Relaxed structures from a DFT study of Si(OEt)4 adsorbed on hydroxylated monoclinic HfO2(-111), with 2.3 terminal OH and 2.3 bridging OH per nm²

They can include metastable forms and reference structures, such as a clean host or a free molecule. Learned potentials proposed many of the starting structures, and made any amorphous part.

A slab (C8H32Hf36O82Si), relaxed in r2SCAN+rVV10 with the first 45 atoms held:
159
Lattice="11.8704 0 0 -4.9449 11.0328 0 0 0 35" pbc="T T F"
H 5.751 0.775 5.004
H 0.148 4.439 5
H 6.411 8.122 5.001
O 6.536 0.742 5.556
O 0.933 4.409 5.553
O 7.196 8.091 5.554
H 7.313 2.317 5.789
H 1.708 5.995 5.787
H -3.897 9.674 5.787
O 7.827 3.063 6.194
O 2.221 6.74 6.193
O -3.384 10.418 6.194
O 10.59 0.437 6.717
O 4.985 4.115 6.717
O -0.62 7.793 6.717
O 4.18 0.523 6.891
O -1.425 4.201 6.891
O 4.84 7.878 6.891
O 1.743 1.992 7.309
Hf 9.5 2.307 7.263
O 8.008 5.67 7.308
Hf 3.895 5.984 7.263
O 2.403 9.348 7.307
Hf -1.71 9.662 7.263
Hf 6.26 0.164 7.485
O 8.253 0.694 7.528
Hf 3.756 2.563 7.468
Hf 0.655 3.841 7.484
O 2.648 4.372 7.528
Hf -1.849 6.241 7.467
Hf 6.92 7.519 7.484
O -2.957 8.05 7.527
Hf 4.416 9.918 7.467
Hf 0.508 0.409 7.787
Hf 6.774 4.087 7.787
Hf 1.168 7.764 7.787
O 5.817 2.115 8.188
O 0.213 5.793 8.187
O 6.478 9.47 8.187
O -0.555 2.245 8.378
O 5.71 5.923 8.378
O 0.104 9.6 8.378
O 8.502 3.201 8.729
O 2.897 6.879 8.728
O -2.708 10.556 8.728
O 3.699 2.776 9.422
O -1.903 6.468 9.441
O 4.373 10.142 9.436
O 6.615 0.14 9.788
O 1.006 3.827 9.787
O 7.296 7.521 9.798
O 0.21 0.289 9.949
O 6.471 3.987 9.941
O 0.865 7.666 9.947
Hf 5.495 1.971 10.281
Hf -0.129 5.667 10.318
Hf 6.158 9.331 10.29
Hf -0.268 2.278 10.539
Hf 6.004 5.977 10.53
O 4.873 7.775 10.545
O 4.217 0.411 10.587
O -1.386 4.082 10.586
Hf 0.392 9.642 10.586
O 9.634 1.664 10.687
Hf 8.51 3.481 10.744
O 4.037 5.368 10.718
Hf 2.9 7.187 10.75
O -1.585 9.035 10.704
Hf -2.687 10.848 10.755
Hf 8.355 0.115 10.998
Hf 2.751 3.81 10.96
Hf -2.813 7.461 11.025
O 8.05 5.476 11.348
O 1.779 1.788 11.351
O 2.43 9.165 11.358
O 7.223 1.941 11.483
O 1.625 5.646 11.501
O -3.973 9.304 11.566
O 4.515 2.95 11.816
O -1.07 6.633 11.893
O 5.205 10.29 11.874
O 6.065 6.422 12.535
O -0.261 2.567 12.566
O 0.373 9.944 12.611
O 8.833 3.465 12.866
O 3.218 7.208 12.905
O 2.429 3.712 13.043
O -2.351 10.877 12.962
O 8.042 0.025 13.104
O -3.124 7.367 13.17
Hf 7.766 5.366 13.446
Hf 1.487 1.704 13.486
Hf 2.103 9.069 13.505
Hf 4.494 3.283 13.75
O 6.471 3.858 13.701
Hf 7.625 1.999 13.815
O 0.015 5.046 13.843
Hf 1.993 5.623 13.802
Hf -3.592 9.325 13.777
Hf 5.16 10.571 13.824
O 0.263 0.115 13.947
O 5.642 1.493 13.913
Hf -1.103 6.806 13.962
Hf 5.006 7.176 14.014
O 0.929 7.441 14.03
O 6.344 8.777 14.006
Hf -1.263 3.415 14.055
Hf -0.573 10.964 14.172
O 9.701 1.507 14.419
O 4.085 5.289 14.414
O 3.263 1.793 14.504
O 9.51 5.189 14.484
O 3.939 9.012 14.543
O -1.43 8.914 14.559
O 1.199 10.132 15.044
O 0.444 2.684 15.108
O 6.628 6.271 15.1
H 0.966 3.44 15.488
O 7.629 2.609 15.732
O 1.78 4.973 15.739
H 6.406 5.553 15.704
O -3.394 9 15.837
H 0.869 9.625 15.862
O -1.582 7.101 16.1
O -1.431 10.665 16.128
H 2.608 4.915 16.223
H 8.246 2.175 16.327
Si -1.627 8.866 16.378
H 7.831 8.904 16.54
H 5.297 1.617 16.723
H 8.331 5.111 16.684
H 2.751 8.639 16.686
H 2.785 1.426 16.786
H -1.086 5.258 16.834
H 0.86 6.979 16.77
O 0.059 8.898 16.881
C -1.684 6.121 17.145
C 3.417 0.621 17.168
C 0.861 7.855 17.424
C 8.77 5.71 17.478
C 4.78 1.146 17.564
C 2.278 8.352 17.627
H 8.153 6.59 17.663
H 5.415 0.338 17.929
O -2.302 8.856 17.938
H 2.907 0.157 18.01
H -1.209 6.527 18.036
H 2.88 7.563 18.086
H 2.295 9.22 18.291
H 4.674 1.893 18.355
H 8.786 5.107 18.39
H 0.457 7.549 18.395
H -0.783 9.603 19.132
C -1.677 8.97 19.195
H -1.342 7.983 19.544
H -2.997 10.529 19.909
C -2.662 9.531 20.201
H -3.54 8.887 20.269
H -2.205 9.598 21.19

A slab (C8H32Hf36O82Si), relaxed in r2SCAN+rVV10 with the first 45 atoms held:
159
Lattice="11.8704 0 0 -4.9449 11.0328 0 0 0 35" pbc="T T F"
H 5.751 0.775 5.004
H 0.148 4.439 5
H 6.411 8.122 5.001
O 6.536 0.742 5.556
O 0.933 4.409 5.553
O 7.196 8.091 5.554
H 7.313 2.317 5.789
H 1.708 5.995 5.787
H -3.897 9.674 5.787
O 7.827 3.063 6.194
O 2.221 6.74 6.193
O -3.384 10.418 6.194
O 10.59 0.437 6.717
O 4.985 4.115 6.717
O -0.62 7.793 6.717
O 4.18 0.523 6.891
O -1.425 4.201 6.891
O 4.84 7.878 6.891
O 1.743 1.992 7.309
Hf 9.5 2.307 7.263
O 8.008 5.67 7.308
Hf 3.895 5.984 7.263
O 2.403 9.348 7.307
Hf -1.71 9.662 7.263
Hf 6.26 0.164 7.485
O 8.253 0.694 7.528
Hf 3.756 2.563 7.468
Hf 0.655 3.841 7.484
O 2.648 4.372 7.528
Hf -1.849 6.241 7.467
Hf 6.92 7.519 7.484
O -2.957 8.05 7.527
Hf 4.416 9.918 7.467
Hf 0.508 0.409 7.787
Hf 6.774 4.087 7.787
Hf 1.168 7.764 7.787
O 5.817 2.115 8.188
O 0.213 5.793 8.187
O 6.478 9.47 8.187
O -0.555 2.245 8.378
O 5.71 5.923 8.378
O 0.104 9.6 8.378
O 8.502 3.201 8.729
O 2.897 6.879 8.728
O -2.708 10.556 8.728
O 3.69 2.764 9.44
O -1.905 6.437 9.433
O 4.366 10.126 9.43
O 6.605 0.152 9.792
O 1.013 3.821 9.793
O 7.276 7.512 9.789
O 0.208 0.3 9.936
O 6.469 3.977 9.94
O 0.863 7.646 9.946
Hf 5.473 1.987 10.319
Hf -0.105 5.647 10.295
Hf 6.153 9.337 10.295
Hf -0.268 2.277 10.536
Hf 5.998 5.955 10.539
O 4.224 0.407 10.627
O -1.381 4.09 10.63
O 4.885 7.77 10.608
Hf 0.392 9.632 10.57
O 9.619 1.683 10.666
Hf 8.506 3.491 10.748
O 4.026 5.354 10.676
Hf 2.908 7.165 10.745
O -1.589 9.038 10.676
Hf -2.689 10.854 10.754
Hf 8.353 0.121 10.971
Hf 2.78 3.78 11.014
Hf -2.846 7.474 10.977
O 8.038 5.471 11.344
O 2.442 9.152 11.323
O 1.761 1.79 11.366
O 7.226 1.95 11.512
O 1.641 5.609 11.517
O -3.963 9.325 11.514
O -1.055 6.685 11.833
O 5.206 10.364 11.837
O 4.541 2.989 11.882
O -0.298 2.503 12.572
O 5.996 6.231 12.563
O 0.371 9.84 12.603
O 8.773 3.522 12.915
O 3.195 7.207 12.9
O -2.376 10.926 12.976
O 2.432 3.624 13.133
O -3.19 7.332 13.071
O 3.072 11.014 13.065
Hf 1.431 1.689 13.506
Hf 7.731 5.367 13.487
Hf 2.133 9.021 13.467
O -0.021 5.053 13.705
O 6.27 8.76 13.727
O 5.523 1.388 13.799
Hf 7.546 1.916 13.789
Hf 1.973 5.606 13.804
Hf -1.111 6.874 13.793
Hf -3.611 9.286 13.79
Hf 5.141 10.573 13.794
Hf 4.479 3.258 13.929
O 0.228 0.098 13.989
Hf -1.29 3.473 14.011
O 6.493 3.785 13.978
Hf 5.004 7.173 14.01
O 0.904 7.426 14.013
Hf -0.599 10.781 14.156
O 9.632 1.568 14.396
O 4.052 5.299 14.375
O -1.554 8.865 14.397
O -2.353 5.337 14.567
O 3.94 9.019 14.552
O 3.151 1.661 14.8
O 1.2 10.018 15.044
O 0.355 2.728 15.066
O 6.674 6.399 15.092
H 0.888 3.44 15.51
H 7.189 7.148 15.489
H 1.67 10.782 15.466
O 7.303 1.343 15.734
O 1.677 4.989 15.718
O 7.955 8.73 15.732
O 4.506 3.023 16.145
H 0.672 0.57 16.238
H 8.125 1.302 16.231
O 4.023 0.064 16.321
H 6.133 4.247 16.287
H 2.439 4.89 16.294
H -3.109 8.676 16.253
Si 3.557 1.694 16.667
H -0.817 9.134 16.832
H 4.238 5.642 16.945
C 5.399 3.831 16.973
O 1.995 1.905 17.118
C 1.007 0.884 17.228
C -0.676 10.087 17.347
H 1.46 9.745 17.352
H -0.591 2.28 17.523
H 5.887 3.163 17.675
C 4.64 4.931 17.67
H -3.516 11.031 17.722
C -0.161 1.413 18.026
C 0.687 10.14 18.005
H 10.94 0.643 18.121
H -1.466 10.199 18.091
O 4.231 1.75 18.208
H 5.882 0.125 18.297
H 3.829 4.527 18.276
H 5.317 5.478 18.329
H 0.651 9.518 18.903
H 0.155 1.714 19.027
H 2.661 0.891 19.266
C 3.605 1.422 19.429
H 2.601 3.297 19.766
H 4.271 0.742 19.975
C 3.331 2.656 20.264
H 4.249 3.226 20.421
H 2.93 2.373 21.24

The free adsorbate (C8H20O4Si), relaxed in r2SCAN+rVV10:
33
C8H20O4Si
Si -0.034 -0.378 -0.614
C -2.597 -2.163 -1.634
C -1.316 -2.723 -1.052
O -0.203 -1.856 -1.255
H -2.891 -1.245 -1.122
H -3.405 -2.889 -1.526
H -2.47 -1.936 -2.693
H -1.058 -3.668 -1.535
H -1.435 -2.913 0.02
C -0.165 2.923 -0.745
C -1.29 1.966 -1.079
O -0.806 0.708 -1.538
H -0.57 3.892 -0.445
H 0.449 2.539 0.073
H 0.483 3.067 -1.61
H -1.936 1.811 -0.206
H -1.909 2.369 -1.883
C -0.943 1.132 2.757
C -0.054 0.109 2.086
O -0.664 -0.368 0.892
H -1.073 2.01 2.123
H -1.926 0.705 2.96
H -0.503 1.453 3.703
H 0.927 0.544 1.859
H 0.107 -0.747 2.749
C 3.836 -0.2 0.09
C 2.539 -0.94 -0.133
O 1.552 -0.016 -0.594
H 3.711 0.576 0.847
H 4.614 -0.888 0.425
H 4.164 0.275 -0.835
H 2.662 -1.73 -0.881
H 2.205 -1.419 0.797
